Relaxed crystal structures

Ga3AlP4 (P-43m), relaxed in HSE06:
{"group": "P-43m", "cell": {"a": 5.467}, "sites": [["Ga", "3c", 0, 0.5, 0.5], ["Al", "1a", 0, 0, 0], ["P", "4e", 0.2497, 0.2497, 0.2497]]}
